Relaxed structures: GaSb/InAs0.0625P0.9375 on InAs0.0625P0.9375(001)

Each layer is strained to the substrate's lattice, and an alloy is one quasirandom cell.

A superlattice of the two layers (As2Ga24In24P22Sb24), relaxed in r2SCAN:
96
Lattice="8.341 0 0 0 8.341 0 0 0 36.578" pbc="T T T"
Ga 4.172 0 0.796
Ga 8.34 0 0.796
Ga 4.18 4.171 0.808
Ga 8.331 4.171 0.808
Sb 2.085 0 2.369
Sb 6.256 0 2.372
Sb 2.085 4.171 2.371
Sb 6.256 4.171 2.388
Ga 2.085 2.085 3.938
Ga 6.256 2.083 3.943
Ga 2.085 6.256 3.938
Ga 6.256 6.258 3.943
Sb 0.001 2.084 5.511
Sb 4.169 2.084 5.511
Sb 0.001 6.257 5.511
Sb 4.169 6.257 5.511
Ga 0.001 0 7.083
Ga 4.169 0 7.083
Ga 0.001 4.171 7.082
Ga 4.17 4.171 7.082
Sb 2.085 0 8.654
Sb 6.256 0 8.654
Sb 2.085 4.171 8.654
Sb 6.256 4.171 8.654
Ga 2.085 2.085 10.225
Ga 6.256 2.085 10.226
Ga 2.085 6.256 10.225
Ga 6.256 6.256 10.226
Sb 0.001 2.084 11.796
Sb 4.17 2.084 11.796
Sb 0.001 6.257 11.796
Sb 4.17 6.257 11.796
Ga 0 0 13.37
Ga 4.171 0 13.37
Ga 0.002 4.171 13.364
Ga 4.169 4.171 13.364
Sb 2.085 0 14.942
Sb 6.256 0 14.941
Sb 2.085 4.171 14.939
Sb 6.256 4.171 14.925
Ga 2.085 2.087 16.513
Ga 6.256 2.095 16.503
Ga 6.256 6.246 16.503
Ga 2.085 6.254 16.513
Sb 4.177 2.1 18.063
Sb 8.335 2.1 18.063
Sb 4.177 6.241 18.063
Sb 8.335 6.241 18.063
In 4.218 0 19.851
In 8.294 0 19.851
In 4.172 4.171 19.89
In 8.339 4.171 19.89
As 2.085 0 21.358
P 6.256 0 21.368
P 2.085 4.171 21.361
P 6.256 4.171 21.363
In 6.256 2.088 22.84
In 6.256 6.253 22.84
In 2.085 2.126 22.876
In 2.085 6.215 22.876
P 4.179 2.091 24.323
P 8.333 2.091 24.323
P 4.179 6.25 24.323
P 8.333 6.25 24.323
In 0 0 25.786
In 4.17 0 25.786
In 4.176 4.171 25.795
In 8.336 4.171 25.795
P 2.085 0 27.256
P 6.256 0 27.255
P 2.085 4.171 27.257
P 6.256 4.171 27.256
In 2.085 2.085 28.727
In 6.256 2.091 28.718
In 2.085 6.256 28.727
In 6.256 6.25 28.718
P 4.177 2.094 30.189
P 8.335 2.094 30.189
P 4.177 6.247 30.189
P 8.335 6.247 30.189
In 4.212 0 31.639
In 8.3 0 31.639
In 4.173 4.171 31.675
In 8.339 4.171 31.675
As 2.085 0 33.149
P 2.085 4.171 33.144
P 6.256 4.171 33.147
P 6.256 0 33.151
In 6.256 2.088 34.62
In 6.256 6.253 34.62
In 2.085 2.127 34.658
In 2.085 6.214 34.658
P 4.18 2.094 36.122
P 8.331 2.094 36.122
P 4.18 6.247 36.122
P 8.331 6.247 36.122
